Relaxed surfaces of ErFeC (P42/mmc)

Miller indices refer to the conventional cell with roughly a = 3.6 Å, c = 6.8 Å. A slab's termination, or an adsorbate's site, needn't be the most stable one. Unless it was free, the lattice is the bulk crystal's, which may come from another functional.

A (101) slab (16 C, 16 Er and 16 Fe atoms, net moment 0.9 μB), relaxed in r2SCAN with the first 20 atoms held:
48
Lattice="7.3809 0 0 3.6904 7.7227 0 0 0 27.4368" pbc="T T F"
Er 3.69 2.706 11.692
Er 7.381 2.706 11.692
Fe 1.845 0.334 12.503
C 3.69 0.334 12.503
Fe 5.536 0.334 12.503
C 7.381 0.334 12.503
C 5.536 4.196 12.503
C 9.226 4.196 12.503
Er 3.69 5.685 13.313
Er 7.381 5.685 13.313
Fe 1.845 3.314 14.124
Fe 5.536 3.314 14.124
Er 3.69 0.942 14.934
Er 7.381 0.942 14.934
C 1.845 2.432 15.745
C 5.536 2.432 15.745
C 3.69 6.294 15.745
Fe 5.536 6.294 15.745
C 7.381 6.294 15.745
Fe 9.226 6.294 15.745
Fe 5.535 7.268 7.957
Fe 9.23 7.272 7.958
Er 3.692 4.387 8.601
Er 7.382 4.387 8.602
Fe 1.845 1.956 9.182
Fe 5.535 1.959 9.187
C 5.537 5.892 9.161
C 9.227 5.893 9.16
C 3.69 2.03 9.253
C 7.38 2.029 9.253
Er 3.692 7.421 10.154
Er 7.382 7.42 10.154
Fe 5.537 5.02 10.84
Fe 9.227 5.021 10.839
Er 3.727 3.914 16.475
Er 7.344 3.914 16.475
Fe 5.536 1.494 17.353
Fe 1.845 1.607 17.408
Er 3.696 6.822 18.231
Er 7.375 6.822 18.231
Fe 9.226 4.186 18.742
C 3.688 4.399 18.894
C 7.383 4.399 18.894
Fe 5.536 4.451 18.915
C 5.536 0.639 19.011
C 1.846 0.692 19.006
Er 3.729 2.094 19.625
Er 7.343 2.094 19.625

A (102) slab (20 C, 20 Er and 20 Fe atoms, net moment 3.6 μB), relaxed in r2SCAN:
60
Lattice="7.3809 0 0 0 10.0249 0 0 0 27.7667" pbc="T T F"
C 1.845 7.577 8.151
Er 0.005 3.542 8.875
Er 3.686 3.542 8.875
Er 0.039 8.71 8.905
Er 3.651 8.71 8.905
Fe 1.845 6.047 8.97
C 0.014 1.138 9.147
C 3.676 1.138 9.147
Fe 5.536 6.13 9.08
Fe 5.536 1.168 9.189
Fe 1.845 1.248 9.332
C 1.845 4.541 10.083
C 5.536 4.582 10.06
Fe 1.845 3.065 11.208
Fe 5.536 3.152 11.275
Fe 1.845 8.172 11.304
C 3.695 8.207 11.332
Fe 5.536 8.166 11.275
C 7.377 8.207 11.332
Er 0.025 5.721 11.409
Er 3.665 5.721 11.409
Er 3.707 0.66 11.556
Er 7.364 0.66 11.556
C 1.845 1.877 12.645
C 5.536 1.906 12.661
Er 0.007 8.012 13.849
Er 3.684 8.012 13.849
Fe 1.845 0.515 13.883
Fe 5.536 0.515 13.883
Er 0.007 3.043 13.918
Er 3.684 3.043 13.918
C 0.001 5.528 13.883
Fe 1.845 5.528 13.883
C 3.69 5.528 13.883
Fe 5.536 5.528 13.883
C 5.536 9.149 15.106
C 1.845 9.178 15.122
Er 3.707 0.37 16.211
Er 7.364 0.37 16.211
C 3.695 2.848 16.434
C 7.377 2.848 16.434
Er 0.025 5.334 16.358
Er 3.665 5.334 16.358
Fe 1.845 2.883 16.462
Fe 5.536 2.889 16.491
Fe 5.536 7.903 16.492
Fe 1.845 7.99 16.559
C 1.845 6.514 17.683
C 5.536 6.473 17.707
Fe 1.845 9.807 18.435
C 0.014 9.917 18.619
C 3.676 9.917 18.619
Fe 5.536 9.887 18.578
Fe 5.536 4.925 18.687
Fe 1.845 5.008 18.797
Er 0.039 2.345 18.862
Er 3.651 2.345 18.862
Er 0.005 7.513 18.892
Er 3.686 7.513 18.892
C 1.845 3.478 19.616

A (001) slab (16 C, 16 Er and 16 Fe atoms, net moment 2.8 μB), relaxed in r2SCAN:
48
Lattice="5.2191 0 0 0 10.4381 0 0 0 28.8478" pbc="T T F"
Er 2.679 7.814 7.809
Er 5.062 0.2 7.893
Fe 0.109 7.941 9.271
C 3.892 9.17 9.29
Fe 2.434 10.372 9.275
Fe 2.767 5.322 9.42
C 1.476 6.687 9.37
C 1.109 1.22 9.491
C 3.976 3.914 9.615
Fe 5.118 2.575 9.911
Er 0.077 5.398 10.938
Er 2.537 2.542 10.952
Er 2.647 7.885 11.142
Er 5.19 10.302 11.175
Fe 5.183 2.636 12.426
C 1.292 3.926 12.62
C 3.906 1.317 12.714
Fe 2.614 5.225 12.701
C 3.932 6.529 12.742
Fe 0.011 7.837 12.831
Fe 2.627 10.435 12.829
C 1.326 9.137 12.856
Er 2.568 2.618 14.351
Er 0.047 5.23 14.357
Er 2.656 7.818 14.491
Er 5.177 10.429 14.497
Fe 0.017 2.613 16.019
C 3.936 3.91 15.991
Fe 2.62 5.211 16.017
C 1.296 1.292 16.134
C 1.323 6.519 16.106
Fe 0.005 7.823 16.146
C 3.902 9.121 16.227
Fe 2.573 10.411 16.422
Er 2.581 2.745 17.673
Er 0.037 5.162 17.706
Er 5.147 0.067 17.896
Er 2.687 7.649 17.91
Fe 2.508 0.034 18.937
C 1.366 9.133 19.233
C 3.718 1.389 19.357
Fe 0.158 7.726 19.427
C 4.086 6.361 19.478
Fe 5.044 2.676 19.573
C 1.282 3.877 19.558
Fe 2.718 5.107 19.577
Er 2.453 2.409 20.955
Er 0.069 5.234 21.039

A (211) slab (28 C, 28 Er and 28 Fe atoms), relaxed in r2SCAN with the first 28 atoms held:
84
Lattice="8.5592 0 0 0.9879 13.4625 0 0 0 26.1046" pbc="T T F"
Er 5.624 0.058 11.248
Er 1.838 6.79 11.248
Fe 7.462 5.836 11.649
Fe 3.676 12.568 11.649
Er 4.527 4.883 12.05
Er 9.3 11.614 12.05
C 3.484 0.564 12.451
C 7.764 0.564 12.451
Fe 1.591 3.93 12.451
C 3.978 7.295 12.451
C 8.258 7.295 12.451
Fe 6.365 10.661 12.451
Er 7.215 2.977 12.852
Er 3.429 9.708 12.852
Fe 4.28 2.023 13.253
Fe 9.053 8.755 13.253
Er 1.344 1.07 13.654
Er 6.118 7.801 13.654
Fe 6.968 0.117 14.055
C 0.796 3.482 14.055
C 5.075 3.482 14.055
Fe 3.182 6.848 14.055
C 1.29 10.214 14.055
C 5.569 10.214 14.055
Er 8.806 5.895 14.455
Er 5.021 12.626 14.455
Fe 5.871 4.941 14.856
Fe 2.085 11.673 14.856
Fe 2.157 2.347 8.111
Fe 6.929 9.079 8.111
Er 7.17 1.229 8.212
Er 3.384 7.961 8.212
Fe 4.238 0.92 8.73
C 3.991 2.801 8.704
Fe 9.01 7.651 8.729
C 8.764 9.532 8.704
Er 6.145 5.98 9.01
Er 2.36 12.712 9.009
C 0.733 1.721 9.133
C 5.507 8.452 9.133
Fe 3.309 4.537 9.388
Fe 8.083 11.268 9.388
C 3.852 6.256 9.658
C 8.626 12.987 9.658
Fe 5.595 3.08 9.813
Er 8.791 4.028 9.77
Fe 1.809 9.812 9.812
Er 5.006 10.759 9.77
C 8.315 6.423 9.887
C 4.531 13.153 9.887
Fe 8.396 0.928 10.706
Er 2.694 1.945 10.731
Fe 4.609 7.66 10.706
Er 7.468 8.677 10.731
C 6.578 4.306 10.839
C 2.792 11.037 10.839
C 2.356 4.34 10.874
C 7.129 11.071 10.873
Er 2.938 3.989 15.178
Er 7.712 10.72 15.178
Fe 8.541 3.055 15.643
Fe 4.755 9.786 15.643
C 2.355 6.422 15.693
C 6.678 6.41 15.68
C 2.892 13.141 15.68
C 7.128 13.153 15.693
Er 5.639 2.114 16.075
Er 1.854 8.845 16.075
Fe 2.763 1.1 16.512
Fe 7.536 7.831 16.512
Er 8.295 0.22 16.727
Er 4.509 6.952 16.727
C 3.505 2.666 17.191
C 8.279 9.397 17.191
C 7.801 2.551 17.287
Fe 1.66 5.806 17.281
C 4.015 9.282 17.287
Fe 6.434 12.538 17.281
Er 7.203 4.883 17.476
Er 3.418 11.614 17.476
Fe 4.061 4.236 17.922
Fe 8.834 10.967 17.922
Er 1.384 2.949 18.185
Er 6.158 9.681 18.185

A (102) slab (40 C, 40 Er and 40 Fe atoms, net moment 2 μB), relaxed in r2SCAN:
120
Lattice="7.3809 0 0 0 20.0498 0 0 0 27.7667" pbc="T T F"
Fe 1.89 5.747 8.691
Fe 1.89 15.772 8.691
Er 0.028 3.312 8.824
Er 3.751 3.312 8.824
Fe 5.58 5.945 8.753
Er 0.028 13.337 8.824
Er 3.751 13.337 8.824
Fe 5.58 15.97 8.753
C 0.043 0.906 9.018
Fe 1.89 0.917 9.044
C 3.736 0.906 9.018
Er 0.056 8.509 8.965
Er 3.723 8.509 8.965
C 0.043 10.931 9.018
Fe 1.89 10.942 9.044
C 3.736 10.931 9.018
Er 0.056 18.534 8.965
Er 3.723 18.534 8.965
Fe 5.58 0.928 9.125
Fe 5.58 10.953 9.125
C 1.89 7.16 9.739
C 1.89 17.185 9.739
C 1.89 4.379 9.879
C 5.58 4.532 9.92
C 1.89 14.404 9.879
C 5.58 14.557 9.92
Fe 5.58 3.174 11.219
Er 0.095 5.754 11.247
Er 3.684 5.754 11.247
Fe 1.89 8.155 11.246
Fe 5.58 13.199 11.219
Er 0.095 15.779 11.247
Er 3.684 15.779 11.247
Fe 1.89 18.18 11.246
Fe 1.89 3.189 11.275
Fe 5.58 8.222 11.307
Fe 1.89 13.214 11.275
Fe 5.58 18.247 11.307
C 0.029 8.27 11.409
C 3.75 8.27 11.409
C 0.029 18.295 11.409
C 3.75 18.295 11.409
Er 0.06 0.693 11.47
Er 3.719 0.693 11.47
Er 0.06 10.718 11.47
Er 3.719 10.718 11.47
C 1.89 1.907 12.601
C 5.58 1.899 12.574
C 1.89 11.931 12.601
C 5.58 11.924 12.574
Fe 1.89 0.522 13.816
Fe 5.58 0.522 13.816
Er 0.036 3.065 13.803
Er 3.743 3.065 13.803
C 0.042 5.534 13.816
Fe 1.89 5.534 13.816
C 3.737 5.534 13.816
Fe 5.58 5.534 13.816
Er 0.036 8.004 13.829
Er 3.743 8.004 13.829
Fe 1.89 10.547 13.816
Fe 5.58 10.547 13.816
Er 0.036 13.09 13.803
Er 3.743 13.09 13.803
C 0.042 15.559 13.816
Fe 1.89 15.559 13.816
C 3.737 15.559 13.816
Fe 5.58 15.559 13.816
Er 0.036 18.029 13.829
Er 3.743 18.029 13.829
C 1.89 9.162 15.031
C 1.89 19.187 15.031
C 5.58 9.17 15.058
C 5.58 19.195 15.058
Er 0.06 0.351 16.163
Er 3.719 0.351 16.163
C 0.029 2.798 16.224
C 3.75 2.798 16.224
Er 0.06 10.375 16.163
Er 3.719 10.375 16.163
C 0.029 12.823 16.224
C 3.75 12.823 16.224
Fe 5.58 2.846 16.326
Fe 5.58 12.871 16.326
Fe 1.89 2.913 16.386
Er 0.095 5.314 16.385
Er 3.684 5.314 16.385
Fe 1.89 7.879 16.357
Fe 5.58 7.895 16.414
Fe 1.89 12.938 16.386
Er 0.095 15.339 16.385
Er 3.684 15.339 16.385
Fe 1.89 17.904 16.357
Fe 5.58 17.92 16.414
C 5.58 6.537 17.712
C 5.58 16.562 17.712
C 1.89 6.69 17.754
C 1.89 16.715 17.754
C 1.89 3.909 17.893
C 1.89 13.934 17.893
Fe 5.58 0.116 18.507
Fe 5.58 10.141 18.507
C 0.043 0.137 18.615
Fe 1.89 0.126 18.588
C 3.736 0.137 18.615
C 0.043 10.162 18.615
Fe 1.89 10.151 18.588
C 3.736 10.162 18.615
Er 0.056 2.559 18.667
Er 3.723 2.559 18.667
Er 0.056 12.584 18.667
Er 3.723 12.584 18.667
Er 0.028 7.757 18.808
Er 3.751 7.757 18.808
Er 0.028 17.782 18.808
Er 3.751 17.782 18.808
Fe 5.58 5.123 18.88
Fe 1.89 5.322 18.941
Fe 5.58 15.148 18.88
Fe 1.89 15.347 18.941
